Relaxed structures: Fm-3m TaN(100) on I4/mmm CaO2(001)

9 cells of TaN(100) on 8 of CaO2(001), with [01-1] along [110]; the film is strained by −0.6% and −0.6% in the plane and +0.5% along its normal. The learned potential PET-MAD placed the film on the substrate, for up to three pairs of terminations. DFT then relaxed up to 6 Å on each side of the interface, with the rest of the substrate held and the rest of the film rigid, and the same atoms of each slab alone.

The strained slab of Fm-3m TaN(100) alone (54 N and 54 Ta atoms), relaxed in r2SCAN+rVV10:
108
Lattice="6.5462 6.5462 0 -6.5462 6.5462 0 0 0 25.6" pbc="T T F"
N -1.087 1.512 6.966
N -3.27 3.693 6.966
N 1.095 3.694 6.967
N -5.451 5.876 6.967
N -1.087 5.876 6.966
N 3.277 5.876 6.966
N -3.269 8.058 6.966
N 1.095 8.058 6.967
N -1.087 10.241 6.966
Ta 1.096 1.513 7.362
Ta -1.087 3.694 7.362
Ta 3.28 3.695 7.362
Ta -3.266 5.877 7.362
Ta 1.096 5.876 7.362
Ta 5.46 5.876 7.362
Ta -1.086 8.057 7.362
Ta 3.28 8.059 7.362
Ta 1.096 10.241 7.362
Ta -1.116 1.507 9.288
Ta -3.3 3.689 9.288
Ta 1.066 3.689 9.287
Ta -5.48 5.871 9.287
Ta -1.116 5.871 9.288
Ta 3.246 5.872 9.288
Ta -3.3 8.054 9.288
Ta 1.066 8.054 9.287
Ta -1.116 10.235 9.288
N 1.064 1.507 9.524
N -1.118 3.688 9.524
N 3.247 3.691 9.524
N -3.299 5.873 9.524
N 1.064 5.872 9.524
N 5.428 5.87 9.524
N -1.118 8.052 9.524
N 3.248 8.055 9.524
N 1.064 10.236 9.524
N -1.059 1.51 11.501
N -3.241 3.694 11.501
N 1.123 3.693 11.501
N -5.423 5.875 11.501
N -1.059 5.874 11.501
N 3.305 5.876 11.501
N -3.241 8.058 11.501
N 1.123 8.058 11.501
N -1.059 10.238 11.501
Ta 1.141 1.514 11.858
Ta -1.041 3.697 11.858
Ta 3.324 3.695 11.858
Ta -3.222 5.877 11.858
Ta 1.141 5.878 11.858
Ta 5.505 5.879 11.858
Ta -1.041 8.061 11.858
Ta 3.324 8.059 11.858
Ta 1.141 10.242 11.858
Ta -1.42 1.482 13.812
Ta -3.602 3.664 13.812
Ta 0.762 3.664 13.812
Ta -5.784 5.846 13.812
Ta -1.42 5.846 13.812
Ta 2.944 5.846 13.812
Ta -3.602 8.028 13.812
Ta 0.762 8.028 13.812
Ta -1.42 10.21 13.812
N 0.752 1.481 14.035
N -1.43 3.663 14.035
N 2.935 3.663 14.035
N -3.612 5.845 14.035
N 0.752 5.845 14.035
N 5.117 5.845 14.035
N -1.43 8.027 14.035
N 2.934 8.027 14.035
N 0.753 10.209 14.035
N -1.374 1.507 16.035
N -3.557 3.689 16.035
N 0.808 3.689 16.035
N -5.739 5.872 16.035
N -1.374 5.872 16.035
N 2.99 5.872 16.035
N -3.557 8.054 16.035
N 0.808 8.054 16.035
N -1.374 10.236 16.035
Ta 0.809 1.506 16.29
Ta -1.373 3.688 16.29
Ta 2.991 3.688 16.29
Ta -3.555 5.87 16.29
Ta 0.809 5.87 16.29
Ta 5.173 5.87 16.29
Ta -1.373 8.052 16.29
Ta 2.991 8.052 16.29
Ta 0.809 10.234 16.29
Ta -1.41 1.483 18.219
Ta -3.592 3.665 18.219
Ta 0.772 3.665 18.219
Ta -5.774 5.847 18.219
Ta -1.41 5.847 18.219
Ta 2.954 5.847 18.219
Ta -3.592 8.029 18.219
Ta 0.772 8.029 18.219
Ta -1.41 10.211 18.219
N 0.773 1.484 18.584
N -1.409 3.666 18.584
N 2.955 3.666 18.584
N -3.591 5.848 18.584
N 0.773 5.848 18.584
N 5.137 5.848 18.584
N -1.409 8.03 18.584
N 2.955 8.03 18.584
N 0.773 10.213 18.584
